Relaxed structures from a DFT study of an O vacancy near the interface of amorphous SiO2 on amorphous InGaZnO4

They can include metastable forms and reference structures, such as a clean host or a free molecule. Learned potentials proposed many of the starting structures, and made any amorphous part.

A periodic cell (Ga40In40O299Si70Zn40, charge +2), relaxed in HSE06:
489
Lattice="11 11 0 -11 11 0 0 0 26.3236" pbc="T T T"
Si 9.402 10.219 0.066
O -4.496 15.421 0.057
Si -1.359 10.347 0.153
O 7.776 10.304 0.213
O -6.46 13.653 0.228
O -3.033 10.06 0.332
O -4.079 12.72 0.293
O 10.051 11.687 0.424
O 6.7 12.982 0.358
Zn 8.761 13.085 0.398
O -4.474 7.514 0.483
O 1.35 18.507 0.486
Zn 0.238 5.994 0.628
O 1.587 7.496 0.573
Zn -2.098 13.186 0.634
Zn 0.246 16.748 0.554
O 2.004 2.553 0.689
O -8.918 10.444 0.731
Ga -4.627 11.016 0.694
Ga 6.236 11.229 0.72
O -0.912 11.75 0.704
O 4.456 14.583 0.667
O 1.875 13.49 0.764
In -5.852 5.861 0.933
O 2.161 10.453 0.862
O -1.652 17.067 0.904
O 6.713 7.665 1.02
O -0.736 9.119 1.028
In -2.92 4.871 1.122
O -0.94 20.169 1.113
In 5.554 5.948 1.289
O -1.613 6.343 1.303
In -2.614 8.102 1.276
In -10.076 11.911 1.543
In -2.32 18.734 1.761
Ga 0.977 8.749 1.927
Zn 2.7 14.874 1.948
Ga 0.859 19.668 1.973
Zn 2.416 3.903 2.141
O -2.157 3.242 2.217
In 1.763 12.005 2.216
O -2.053 14.317 2.18
O 0.839 15.77 2.196
O 0.688 4.801 2.255
O 3.86 5.314 2.383
O -4.962 10.662 2.429
O 5.958 10.796 2.46
O 3.884 16.427 2.571
O -4.457 5.524 2.703
Zn 4.518 9.433 2.724
Zn -6.521 9.456 2.707
O 2.717 8.537 2.843
O -8.404 8.555 2.805
Ga -0.442 14.608 2.94
Ga -0.524 3.64 3.017
O 0.621 21.324 3.031
O 0.703 10.318 3.149
O -5.176 13.708 3.117
O 5.869 13.763 3.148
O -0.193 18.497 3.079
O 0.278 2.018 3.165
O 0.159 7.585 3.213
O -2.919 8.614 3.247
O -4.657 16.519 3.211
O -7.481 11.028 3.388
O 3.414 10.991 3.394
O 0.408 13.073 3.426
O 8.084 8.626 3.495
O 3.066 13.624 3.478
Zn -3.3 13.657 3.455
Ga 5.173 15.401 3.515
Zn 7.698 13.503 3.606
Ga -6.092 15.234 3.642
Zn 3.486 6.95 3.662
O -7.824 14.108 3.722
Zn 3.444 18.043 3.714
Zn -3.506 10.34 3.784
Zn 7.351 10.334 3.822
Zn -4.27 7.221 3.895
Zn 0.622 16.904 3.925
Zn 0.663 5.908 4.005
O -5.949 8.132 4.134
Ga -8.848 10.073 4.098
In -5.883 12.059 4.073
In 4.96 12.162 4.05
Zn 6.655 7.187 4.235
O 5.014 8.179 4.226
Ga 2.168 9.876 4.2
O 8.502 11.865 4.235
O -2.527 11.961 4.177
O -0.776 4.483 4.645
In -1.274 8.066 4.587
In -0.45 11.606 4.632
O -0.758 15.52 4.572
In -0.416 0.654 4.665
In -1.275 19.124 4.793
O 2.264 17.153 4.931
O 2.334 6.115 4.972
O -2.84 6.774 5.09
Ga -8.399 13.229 5.206
Ga 2.475 13.188 5.172
O -4.734 10.764 5.283
O 6.14 10.866 5.281
O 4.778 15.661 5.323
O -2.809 17.83 5.345
O -9.337 11.641 5.358
O -0.984 9.826 5.549
O 1.656 11.543 5.453
O -3.761 14.16 5.497
O 7.247 14.16 5.506
O -6.225 15.661 5.461
O -8.595 9.064 5.607
In -2.694 15.885 5.614
O -0.662 20.845 5.634
In -2.732 4.924 5.746
O 2.471 8.992 5.73
O -6.708 12.841 5.895
O 4.225 12.93 5.906
Zn -5.774 9.16 5.966
Zn 5.145 9.201 5.996
O 0.005 7.052 6.119
O 0.023 18.037 6.12
Ga 3.144 16.018 6.234
O -0.952 1.879 6.313
Ga 3.158 4.985 6.314
In -3.082 12.214 6.325
O -0.948 12.851 6.303
Zn -0.147 14.638 6.338
O 1.861 14.57 6.293
O 1.88 3.535 6.389
Zn -0.127 3.654 6.435
In 7.9 12.218 6.381
Ga 1.784 18.543 6.447
Ga 1.779 7.481 6.493
Ga -5.377 14.521 6.717
Ga 5.563 14.497 6.659
O -4.729 7.956 7.121
O 6.208 7.974 7.131
In -8.956 10.457 7.235
In 2.037 10.442 7.308
O -1.499 15.841 7.342
O -1.486 4.882 7.394
O 2.931 17.422 7.378
O -4.301 4.858 7.547
O 2.879 6.363 7.464
Zn -1.008 9.832 7.479
O -6.74 10.094 7.482
O 4.239 10.122 7.53
O 8.166 10.543 7.561
Ga -6.444 11.912 7.645
Ga 4.521 11.938 7.645
O -4.834 12.838 7.556
O 6.13 12.846 7.569
O -4.31 15.885 7.603
Zn -0.957 20.809 7.553
Ga -0.819 6.644 7.731
O -2.88 10.624 7.675
Ga -0.844 17.589 7.701
O 4.015 14.947 7.834
O -6.958 14.889 7.897
Ga -3.489 8.921 8.006
Ga 7.511 8.879 7.982
O -1.806 8.113 8.149
O -8.219 12.233 8.134
O -1.799 19.082 8.138
O 1.512 8.568 8.208
O 2.76 12.26 8.159
O 1.53 19.59 8.155
Zn -0.648 12.616 8.331
Zn -0.659 1.609 8.359
Ga 2.395 2.994 8.398
O 0.28 10.929 8.366
O -10.673 10.957 8.385
Ga 2.397 14.025 8.389
Zn -5.203 6.638 8.457
Zn 5.786 6.617 8.464
O 8.478 13.232 8.46
O -2.489 13.262 8.467
Ga -3.081 3.999 8.705
O 0.559 14.21 8.742
Ga -3.048 15.023 8.686
O 0.539 3.207 8.751
O 0.444 17.086 8.902
O 0.42 6.105 8.956
In 2.339 6.972 9.441
Ga -4.123 12.459 9.354
Ga 6.811 12.467 9.403
In 2.343 17.98 9.381
O -6.629 7.628 9.514
O 4.368 7.627 9.541
O -5.917 11.68 9.606
O 5.054 11.692 9.631
O -4.117 9.093 9.736
O 6.883 9.123 9.705
In -6.214 9.602 9.738
In 4.775 9.603 9.743
Ga -0.194 15.576 9.746
Ga -0.212 4.574 9.758
Zn -6.187 15.039 9.839
Zn 4.799 15.073 9.834
O -4.387 14.289 9.919
O 6.582 14.297 9.916
O -2.045 4.863 9.975
Zn 0.905 9.612 9.99
O -2.021 15.907 9.953
Zn 0.931 20.636 9.979
O -7.9 13.99 10.21
O 3.116 14.009 10.197
O -4.663 6.121 10.413
O -4.658 17.144 10.434
O 3.542 5.523 10.585
O 3.527 16.539 10.56
O -8.118 10.122 10.715
O 2.87 10.13 10.715
O -0.66 10.401 10.848
O 10.326 10.384 10.821
O 7.676 11.74 10.849
O -3.319 11.755 10.847
In 8.375 9.724 10.987
In -2.619 9.765 10.978
In -7.844 12.112 10.994
In 3.142 12.125 11.001
O 1.419 7.997 11.129
O 1.422 18.998 11.088
Ga -3.038 5.836 11.261
Ga -6.188 6.72 11.319
Ga 4.815 6.713 11.346
Ga -3.03 16.851 11.255
O 0.566 4.921 11.388
O 0.569 15.937 11.378
O -1.204 2.517 11.453
Zn 2.404 4.25 11.531
O -1.202 13.537 11.458
Zn 2.402 15.257 11.528
O -1.971 7.249 11.7
O -1.982 18.281 11.696
In -3.24 13.652 11.831
Ga -0.383 0.902 11.867
Ga -0.375 11.928 11.882
In 7.768 13.626 11.861
O 1.312 1.589 11.999
O 1.317 12.627 12.014
O -6.213 8.486 12.054
O 4.767 8.476 12.094
O 5.743 13.485 12.341
In 0.177 6.88 12.381
O -5.257 13.502 12.351
In 0.174 17.901 12.354
O -3.389 4.609 12.585
O -3.38 15.628 12.583
Zn -0.411 3.82 12.684
In -8.264 8.905 12.743
Zn -0.406 14.838 12.683
In 2.724 8.907 12.764
O -3.362 9.501 12.883
O 7.615 9.469 12.886
O -7.355 12.118 13.049
O 4.615 5.701 13.084
O 3.638 12.128 13.061
O 4.621 16.707 13.051
O 2.233 6.841 13.398
O -1.036 11.047 13.424
O 9.965 11.02 13.407
O 2.242 17.85 13.372
O 2.514 4.151 13.46
Ga -5.19 9.179 13.528
Si -5.848 12.529 13.533
Si 5.151 12.525 13.533
O 2.525 15.161 13.459
Zn -2.428 7.892 13.556
Ga 5.777 9.181 13.566
Zn -2.446 18.877 13.583
O -0.744 5.487 13.681
O -0.54 8.386 13.704
O -5.036 11.127 13.659
O 5.959 11.12 13.66
O -0.738 16.512 13.67
O -0.548 19.371 13.707
O -9.592 10.121 13.765
O 1.41 10.147 13.766
Zn 7.936 11.171 13.841
Si 3.165 5.604 13.902
Zn -3.061 11.215 13.863
In -5.002 15.213 13.921
In 5.988 15.216 13.916
Si 3.177 16.619 13.88
In 1.957 2.05 14.002
O -2.721 13.12 14.046
In 1.97 13.061 14.041
O 8.271 13.06 14.036
O -0.103 2.652 14.182
Si -0.123 9.881 14.155
O -0.084 13.674 14.184
Si -0.128 20.864 14.157
O -4.283 7.721 14.372
O 6.679 7.757 14.448
O -6.847 9.178 14.524
O 4.116 9.249 14.556
O -5.842 13.52 14.779
O 5.163 13.524 14.773
Si -1.494 2.516 15.012
Si -1.476 13.559 15.017
Si -1.216 5.416 15.225
Si -1.184 16.48 15.222
O -2.305 17.656 15.443
O -1.903 3.993 15.544
O -4.592 5.297 15.536
O 3.47 5.623 15.484
O -2.291 6.628 15.459
O -4.579 16.29 15.542
O 3.508 16.648 15.459
Si -3.941 6.722 15.62
O -1.815 15.042 15.586
O -0.603 10.023 15.712
Si -3.956 17.725 15.661
O -0.639 21.01 15.706
O -8.819 13.02 15.963
O 2.167 13.028 16.015
Si -6.879 9.675 16.081
Si 4.112 9.735 16.12
O 0.109 16.777 16.126
O 0.076 5.574 16.155
O -1.235 12.541 16.24
O -1.229 1.525 16.253
O -5.558 10.58 16.288
O 5.42 10.669 16.308
O -8.189 10.517 16.454
O -3.065 10.772 16.483
O 2.813 10.557 16.581
O 7.927 10.801 16.557
Si -1.456 11.001 16.667
Si 9.545 10.988 16.7
Si 3.643 5.089 17.007
O -4.317 7.432 17.014
O 4.481 14.737 17.039
Si 3.674 16.107 16.98
O 6.69 7.372 17.093
O -6.75 8.469 17.136
O 4.296 8.495 17.118
Si -8.452 11.989 17.108
O -6.513 14.737 17.052
Si 2.522 12.04 17.207
Si -4.45 11.17 17.278
Si 6.532 11.224 17.317
O -4.631 12.766 17.465
O 2.153 4.854 17.61
Si 0.645 5.422 17.642
O 6.344 12.816 17.551
O 2.175 15.923 17.57
Si 0.687 16.535 17.6
Si -5.694 7.487 17.861
Si 5.288 7.495 17.898
O 4.518 17.096 17.947
O 4.458 6.12 17.956
O -7.15 12.403 17.99
Si -5.991 13.526 17.953
Si 4.994 13.596 18.032
O 3.804 12.502 18.114
O 0.668 6.93 18.222
O 10.02 10.706 18.209
O -1.039 10.751 18.192
O -9.642 11.866 18.179
O 1.304 11.931 18.265
O 0.75 17.989 18.31
O -0.306 15.548 18.409
O -0.325 4.503 18.563
O -4.521 10.486 18.745
O 6.448 10.522 18.767
Si 0.041 0.658 19.04
Si -0.065 11.718 19.057
O -0.906 13.087 19.245
O -0.784 2.016 19.259
O -5.208 8.006 19.321
O 5.731 8.068 19.358
O -5.688 14.121 19.435
O 5.332 14.306 19.47
O 2.633 8.065 19.617
Si 1.18 7.354 19.672
Si -0.555 14.588 19.677
Si -0.647 3.508 19.797
Si 1.206 18.342 19.801
Si -5.076 9.516 19.901
Si 5.839 9.594 19.925
O 2.742 18.863 19.863
O 0.148 8.41 20.316
O 3.008 3.977 20.403
O -6.581 9.848 20.427
O 4.317 9.959 20.365
O 0.254 19.476 20.431
O -10.543 11.064 20.476
O 0.217 11.053 20.494
O 3.198 15.446 20.504
O -2.008 3.853 20.604
O 1.3 6.041 20.597
O 0.795 14.454 20.559
Si -6.405 14.894 20.638
O -1.741 15.217 20.595
O 1.086 17.029 20.723
O 5.115 5.419 20.829
Si 4.722 15.015 20.771
O 0.531 3.562 20.896
Si 3.293 8.828 20.886
Si -7.562 8.728 21.043
Si 1.723 4.595 21.149
Si 1.732 15.616 21.122
O -4.161 9.618 21.228
Si 0.532 9.675 21.25
O 6.714 9.783 21.261
O 5.473 16.4 21.27
Si 0.709 20.738 21.334
O 2.092 9.559 21.683
O 4.015 7.71 21.821
O -8.751 9.515 21.807
O -6.769 7.692 22.046
O 4.762 13.978 22.014
O -6.127 14.105 22.023
Si -2.451 4.196 22.105
O -2.78 5.804 22.087
Si 4.987 6.445 22.064
Si -2.172 15.048 22.133
O -3.501 14.159 22.234
O 6.475 7.002 22.329
O -4.875 11.906 22.409
Si -5.964 6.361 22.489
O -0.338 9.574 22.576
Si -4.238 10.446 22.633
O 7.281 14.303 22.57
O 1.996 4.768 22.716
Si 6.778 10.429 22.749
O 1.776 15.584 22.727
O -0.151 20.814 22.677
O 6.109 11.896 22.815
Si -4.855 13.464 22.757
O -2.455 16.468 22.893
O -2.13 19.087 22.939
O 8.366 10.677 23.028
Si 5.948 13.481 22.986
O -0.944 14.409 22.962
O -2.701 10.709 23.082
Si -3.179 17.893 23.173
O -1.313 3.995 23.251
O 4.435 5.61 23.364
Si -3.026 6.702 23.391
Si 9.446 9.541 23.37
O -4.697 6.869 23.467
O -2.406 8.176 23.451
Si -1.617 9.603 23.5
O 4.155 16.486 23.53
O -5.077 9.716 23.784
Si 2.969 5.129 23.922
O 6.161 9.449 23.855
Si 2.655 16.052 23.971
O -4.994 13.737 24.352
O 5.526 13.802 24.523
Si -0.593 14.447 24.538
O 2.048 17.434 24.605
Si -1.306 4.673 24.735
O -2.423 5.915 24.658
O 2.447 6.424 24.729
O 3.03 3.77 24.831
O 0.542 13.329 24.811
O -3.565 17.828 24.764
O -1.048 9.978 24.949
O -8.216 9.106 25.026
O 2.69 14.776 24.965
O -1.239 20.62 24.953
O 2.861 9.102 25.124
In -5.408 8.39 25.198
O -7.939 11.97 25.157
O 2.844 11.967 25.154
O -0.274 15.913 25.16
O 0.089 5.159 25.27
O -2.048 14.18 25.289
In 6.016 8.421 25.543
Si 2.023 13.364 25.478
Si 2.484 18.597 25.64
In -2.571 16.197 25.659
O -1.994 3.698 25.844
Si 2.779 7.593 25.778
Si -7.9 13.488 25.805
Si -7.838 10.489 25.864
Si 3.133 10.523 25.899
Si -4.983 13.916 25.944
O -6.985 7.204 26.101
Si 5.711 14.206 26.071
O -4.499 4.651 26.164
O 4.326 7.306 26.306
O -6.24 10.22 26.315
O 4.765 10.403 26.273

A periodic cell (Ga40In40O299Si70Zn40, charge +1, net moment 1 μB), relaxed in HSE06:
489
Lattice="11 11 0 -11 11 0 0 0 26.3236" pbc="T T T"
O 4.324 7.306 0.052
Si -1.642 9.989 0.064
O -6.213 10.228 0.112
Si 9.447 10.25 0.091
O -3.325 9.88 0.185
O -4.423 15.431 0.167
O 7.815 10.228 0.254
O -1.124 11.449 0.317
O -4.054 12.734 0.322
O -6.433 13.692 0.271
O 6.711 12.935 0.408
O 10.037 11.716 0.512
Zn -2.007 13.043 0.548
Zn 0.395 16.791 0.536
O 1.575 18.456 0.501
Zn 0.337 5.891 0.596
O 1.523 7.506 0.569
Zn 8.741 13.22 0.613
O 4.607 14.749 0.569
O 2.036 2.547 0.711
O -8.93 10.405 0.746
Ga 6.287 11.183 0.718
O 2.126 13.524 0.713
Ga -4.655 11.067 0.768
In -5.666 5.79 0.925
O 2.269 10.501 0.851
O -1.568 6.048 1.03
O 6.784 7.641 1.05
O -1.524 17.062 0.972
O -4.401 7.435 1.108
O -0.835 20.163 1.068
O -1.001 8.982 1.186
In 5.638 5.952 1.368
In -10.076 11.909 1.562
In -2.219 18.762 1.759
In -2.463 7.607 1.907
Ga 1.002 19.698 1.916
Ga 0.842 8.681 1.995
Zn 2.935 14.889 1.988
O -1.963 14.218 2.078
O -2.119 3.233 2.224
Zn 2.482 3.862 2.202
O 0.783 4.804 2.235
In 1.877 12.025 2.197
O 0.987 15.757 2.177
O 3.949 5.295 2.42
O -4.888 10.716 2.516
O 5.954 10.809 2.458
Zn 4.496 9.43 2.717
O 4.245 16.444 2.683
O -8.309 8.555 2.843
Zn -6.408 9.441 2.791
Ga -0.364 14.618 2.846
Ga -0.526 3.679 2.932
O 2.605 8.482 2.871
O -0.104 18.534 3.046
O 0.668 21.327 3.043
O 0.686 10.277 3.124
O -5.088 13.729 3.118
O 0.356 2.073 3.187
O -0.112 7.475 3.161
O 5.881 13.869 3.204
O 0.388 13.016 3.279
O -4.55 16.523 3.301
O -7.424 11.021 3.408
O 3.442 10.951 3.405
O 3.058 13.546 3.448
Zn -3.211 13.574 3.377
O 8.142 8.664 3.482
Zn 3.51 6.937 3.649
Zn 7.727 13.538 3.568
O -2.89 8.537 3.689
O -7.716 14.05 3.734
Ga -5.997 15.246 3.683
Zn 7.348 10.353 3.833
Ga 5.467 15.545 3.815
Zn 3.584 18.053 3.764
Zn -3.523 10.323 3.878
Zn 0.696 16.926 3.861
O -4.05 5.619 3.982
In 4.975 12.207 4.032
Zn 0.665 5.918 4.056
Ga -8.805 10.08 4.103
In -5.89 12.133 4.098
O 5.024 8.168 4.158
Ga 2.158 9.875 4.196
O -2.472 11.922 4.205
Zn 6.706 7.259 4.266
O -5.925 8.228 4.33
O 8.499 11.881 4.255
O -0.741 15.529 4.47
In -0.405 0.69 4.648
O -0.75 4.513 4.594
In -0.403 11.654 4.645
In -1.119 8.184 4.832
In -1.201 19.163 4.756
O 2.368 6.104 4.943
Zn -4.216 7.408 4.894
O 2.303 17.192 4.915
Ga 2.516 13.217 5.188
Ga -8.407 13.254 5.223
O -4.748 10.866 5.344
O 6.094 10.857 5.255
O 1.683 11.578 5.42
O -9.322 11.662 5.365
O -2.745 17.87 5.351
In -2.701 4.959 5.494
O -3.759 14.175 5.516
O 4.685 15.619 5.476
O -6.218 15.671 5.484
In -2.687 15.902 5.478
O -8.564 9.107 5.644
O 7.227 14.155 5.593
O -0.594 20.871 5.635
O 2.566 9.018 5.729
O -0.557 9.887 5.728
O -2.454 6.97 5.885
O -6.722 12.876 5.944
O 4.223 12.918 5.918
Zn 5.075 9.235 5.971
Zn -5.934 9.326 6.013
O 0.155 7.018 6.122
O 0.043 18.047 6.1
O 1.816 14.595 6.23
O -0.932 1.883 6.319
Ga 3.148 5.004 6.305
In -3.085 12.262 6.35
O -0.931 12.9 6.3
Zn -0.162 14.689 6.286
Ga 3.067 16.025 6.275
O 1.86 3.57 6.373
Zn -0.158 3.669 6.431
In 7.903 12.269 6.392
Ga 1.786 18.582 6.444
Ga 1.852 7.544 6.564
Ga -5.386 14.538 6.744
Ga 5.556 14.527 6.753
O -4.763 7.979 7.002
O 6.155 7.981 7.076
In -9.024 10.505 7.243
O -1.586 4.805 7.34
In 1.995 10.494 7.279
O -1.537 15.858 7.272
O 2.889 17.442 7.397
O 2.957 6.39 7.47
Ga -1.012 6.643 7.549
O 8.133 10.54 7.497
Zn -0.998 20.836 7.535
Zn -0.974 9.866 7.633
O 4.218 10.145 7.555
O -6.794 10.154 7.553
O -2.84 10.578 7.552
O -4.857 12.854 7.6
O 6.091 12.854 7.618
O -4.364 15.908 7.636
Ga -0.887 17.605 7.647
O -4.422 4.909 7.652
Ga -6.494 11.975 7.693
Ga 4.487 11.957 7.65
Ga -3.476 8.893 7.931
Ga 7.469 8.881 7.925
O -6.987 14.899 7.918
O 3.941 14.946 7.914
O -1.835 19.097 8.1
O 1.553 8.628 8.209
O -8.277 12.268 8.165
O 2.735 12.285 8.171
O 1.509 19.627 8.161
O -1.786 8.16 8.282
Zn -0.643 12.679 8.327
Zn -0.68 1.65 8.375
Ga 2.362 3.035 8.421
Zn -5.261 6.638 8.418
Zn 5.701 6.629 8.419
O -10.728 10.978 8.412
O 0.315 11.011 8.456
O 8.449 13.236 8.457
O -2.508 13.269 8.451
Ga 2.386 14.033 8.495
Ga -3.075 4.033 8.636
Ga -3.068 15.039 8.654
O 0.516 3.252 8.752
O 0.342 6.162 8.806
O 0.555 14.258 8.763
O 0.39 17.136 8.884
In 2.273 6.967 9.432
Ga -4.172 12.489 9.386
Ga 6.768 12.497 9.419
In 2.307 18.008 9.382
O -6.646 7.645 9.482
O 4.324 7.636 9.539
O -4.163 9.124 9.638
Ga -0.246 4.678 9.681
O 6.851 9.134 9.655
In -6.254 9.623 9.735
In 4.739 9.611 9.718
O -5.969 11.718 9.651
O 5.008 11.704 9.679
Ga -0.218 15.63 9.735
Zn -6.203 15.068 9.848
Zn 4.802 15.105 9.845
O -4.395 14.309 9.934
O 6.587 14.32 9.937
O -2.049 15.921 9.929
O -2.077 4.887 9.954
Zn 0.913 9.65 10.011
Zn 0.89 20.649 9.978
O -7.922 14.014 10.231
O 3.117 14.018 10.276
O -4.703 6.148 10.435
O -4.706 17.139 10.427
O 3.488 5.545 10.584
O 3.484 16.575 10.568
O -8.155 10.132 10.721
O 2.846 10.125 10.752
O -3.338 11.737 10.833
O 7.64 11.751 10.847
In -2.657 9.711 10.924
O -0.702 10.366 10.857
O 10.29 10.375 10.851
In 8.326 9.742 10.952
In -7.879 12.127 10.997
In 3.148 12.118 11.025
O 1.38 7.997 11.113
O 1.386 19.007 11.094
Ga -3.073 5.842 11.243
Ga -3.072 16.853 11.234
O 0.522 4.971 11.335
Ga -6.222 6.736 11.323
Ga 4.774 6.731 11.325
O -1.23 13.525 11.445
O 0.541 15.957 11.374
O -1.237 2.51 11.459
Zn 2.351 4.273 11.527
Zn 2.381 15.293 11.548
O -2.018 7.266 11.693
O -2.016 18.279 11.68
In -3.262 13.651 11.829
In 7.738 13.653 11.843
Ga -0.42 0.903 11.88
Ga -0.413 11.908 11.862
O 1.277 1.593 12.003
O 1.284 12.595 12.006
O -6.255 8.498 12.05
O 4.752 8.484 12.076
O -5.279 13.499 12.348
In 0.131 6.903 12.369
O 5.719 13.497 12.364
In 0.136 17.908 12.356
Zn -0.431 3.837 12.639
O -3.406 4.63 12.59
O -3.409 15.632 12.571
In -8.304 8.914 12.732
In 2.7 8.908 12.744
Zn -0.441 14.837 12.658
O -3.423 9.493 12.833
O 7.581 9.495 12.861
O 4.572 5.707 13.08
O -7.387 12.131 13.054
O 3.612 12.132 13.086
O 4.579 16.714 13.064
O 2.196 6.853 13.393
O -1.067 11.047 13.423
O 9.93 11.033 13.434
O 2.203 17.859 13.389
O 2.463 4.165 13.458
Zn -2.483 7.904 13.546
Ga -5.241 9.197 13.529
Ga 5.758 9.187 13.543
Si -5.88 12.539 13.535
O 2.48 15.173 13.476
Zn -2.48 18.896 13.546
Si 5.123 12.538 13.555
O -0.791 16.508 13.647
O -0.738 5.492 13.679
O -0.592 8.388 13.705
O -5.068 11.135 13.668
O 5.928 11.13 13.686
O -0.586 19.379 13.711
O -9.623 10.13 13.751
O 1.375 10.131 13.758
Zn -3.088 11.201 13.799
Zn 7.905 11.192 13.849
Si 3.124 5.616 13.899
In -5.038 15.227 13.898
In 5.961 15.226 13.907
Si 3.138 16.628 13.9
In 1.924 2.063 14.003
O -2.76 13.101 14.023
In 1.919 13.062 14.015
O 8.238 13.094 14.03
O -0.13 2.678 14.163
Si -0.157 9.878 14.152
O -0.129 13.683 14.171
Si -0.151 20.87 14.158
O -4.335 7.762 14.402
O 6.673 7.751 14.409
O -6.903 9.214 14.517
O 4.088 9.204 14.525
O -5.882 13.542 14.771
O 5.128 13.543 14.79
Si -1.519 2.546 14.994
Si -1.522 13.547 14.997
Si -1.229 5.45 15.216
Si -1.232 16.455 15.199
O -2.33 6.644 15.415
O -2.328 17.644 15.45
O -4.627 5.311 15.529
O 3.422 5.629 15.487
O -4.623 16.299 15.528
O 3.471 16.648 15.479
O -1.895 4.022 15.555
Si -3.976 6.736 15.621
O -1.891 15.027 15.555
Si -3.978 17.726 15.633
O -0.631 10.023 15.711
O -0.606 21.022 15.722
O -8.868 12.995 15.969
O 2.114 13 15.985
Si -6.923 9.681 16.084
Si 4.064 9.674 16.089
O 0.082 16.684 16.089
O -1.265 1.542 16.229
O 0.034 5.686 16.176
O -1.27 12.542 16.229
O -5.604 10.588 16.294
O 5.399 10.559 16.293
O 7.914 10.763 16.442
O -8.234 10.501 16.511
O 2.762 10.509 16.512
O -3.096 10.776 16.477
Si -1.488 11.002 16.662
Si 9.521 11.002 16.657
Si 3.595 5.105 17.012
O -4.316 7.41 17.043
O 6.654 7.398 17.05
Si 3.64 16.113 17.003
O -6.752 8.444 17.092
O 4.215 8.436 17.098
Si -8.514 11.984 17.137
Si 2.485 11.989 17.148
O -6.607 14.725 17.059
O 4.431 14.732 17.067
Si 6.531 11.165 17.241
Si -4.48 11.183 17.264
O -4.689 12.778 17.426
O 6.331 12.761 17.39
O 2.103 4.943 17.639
O 2.138 15.954 17.599
Si 0.625 16.508 17.584
Si 0.589 5.501 17.665
Si -5.707 7.493 17.868
Si 5.261 7.484 17.871
Si -6.044 13.523 17.946
Si 4.986 13.51 17.932
O 4.463 6.094 17.963
O -7.212 12.409 18.019
O 3.806 12.41 18.005
O 4.498 17.102 17.96
O -1.06 10.746 18.186
O 9.917 10.763 18.193
O -9.728 11.905 18.198
O 1.292 11.901 18.234
O 0.593 17.991 18.235
O 0.572 6.977 18.329
O -0.352 15.523 18.417
O -0.383 4.534 18.531
O -4.513 10.523 18.741
O 6.505 10.513 18.721
Si -0.061 0.695 19.043
Si -0.067 11.698 19.046
O -0.875 2.061 19.314
O -5.237 8.061 19.317
O 5.729 8.068 19.316
O -0.905 13.066 19.252
O -5.673 14.112 19.416
O 5.387 14.061 19.409
O 2.602 8.108 19.616
O 2.617 19.105 19.567
Si -0.606 14.576 19.693
Si 1.178 18.368 19.675
Si -0.641 3.569 19.796
Si 1.164 7.38 19.758
Si -5.102 9.578 19.901
Si 5.868 9.593 19.877
O -6.624 9.933 20.343
O 4.345 9.978 20.292
O -10.693 11.011 20.447
O 3.159 15.009 20.41
O 3.111 4.002 20.516
O 0.177 8.406 20.516
O 0.261 11.042 20.475
O 1.369 17.014 20.52
O 0.181 19.374 20.45
O 1.368 6.05 20.642
O 0.699 14.495 20.63
O -1.81 15.169 20.613
O -1.908 4.064 20.701
Si 4.732 14.817 20.654
Si -6.298 14.868 20.676
O 0.641 3.551 20.768
Si -7.652 8.797 20.839
O 5.247 5.386 20.859
Si 3.337 8.853 20.854
O 5.315 16.316 20.874
Si 1.803 15.564 21.049
Si 1.777 4.593 21.171
O -4.233 9.721 21.247
O 6.708 9.746 21.238
Si 0.618 9.738 21.337
Si 0.632 20.689 21.289
O -6.964 7.608 21.709
O -8.804 9.547 21.687
O 2.194 9.617 21.7
O 4.068 7.705 21.75
O -5.979 14.031 22.021
O 4.963 13.962 22.005
Si -5.985 6.375 22.053
Si 5.027 6.443 22.057
Si -2.136 14.988 22.18
Si -2.208 3.933 22.28
O -3.37 13.973 22.335
O -4.542 6.976 22.413
O 6.492 6.996 22.403
O 7.53 13.981 22.561
O 1.926 15.706 22.646
O -0.159 9.804 22.731
Si 6.776 10.345 22.749
O -0.157 20.76 22.67
O 1.938 4.739 22.772
O -2.085 7.996 22.787
Si -4.228 10.33 22.763
O -4.877 11.811 22.774
O 6.061 11.787 22.886
Si -4.774 13.402 22.875
O -2.489 16.403 22.908
O -0.869 3.424 23.039
O -2.515 5.381 22.988
O 8.36 10.614 22.994
Si 6.088 13.387 22.996
O -0.837 14.456 22.977
O -2.098 19.027 23.034
O -2.657 10.543 23.134
Si -3.154 6.866 23.176
Si -3.16 17.838 23.241
O 4.392 5.618 23.331
O 4.368 16.542 23.312
Si -1.548 9.41 23.398
Si 9.455 9.512 23.394
O 6.196 9.335 23.846
O -4.944 9.395 23.845
Si 2.973 5.102 23.941
Si 2.906 16.059 23.859
O -4.953 13.877 24.418
O 5.731 13.843 24.514
Si -0.464 3.532 24.612
Si -0.478 14.501 24.554
O 2.334 17.361 24.657
O 3.045 3.727 24.828
O 2.436 6.343 24.836
O -3.43 6.942 24.783
O 0.678 13.408 24.841
O 2.928 14.715 24.777
O -3.534 17.754 24.831
O -1.288 9.276 24.98
O -1.204 20.708 24.953
O -8.126 9.081 25.064
O 2.875 9.072 25.135
O 2.948 11.946 25.085
O -0.197 5.053 25.163
O -7.874 11.938 25.22
O -0.191 15.975 25.165
O -1.926 14.197 25.308
O -1.894 3.225 25.37
Si 2.201 13.388 25.419
In -2.375 5.324 25.649
In -4.836 8.417 25.603
In 6.052 8.392 25.585
Si 2.749 18.558 25.665
Si 2.784 7.582 25.828
Si -7.86 13.461 25.839
In -2.483 16.172 25.764
Si -7.786 10.442 25.919
Si 3.2 10.515 25.869
Si -4.944 13.955 26.016
O -6.705 7.234 26.126
Si 5.898 14.224 26.072
O 4.837 10.348 26.229
O -4.198 4.578 26.262
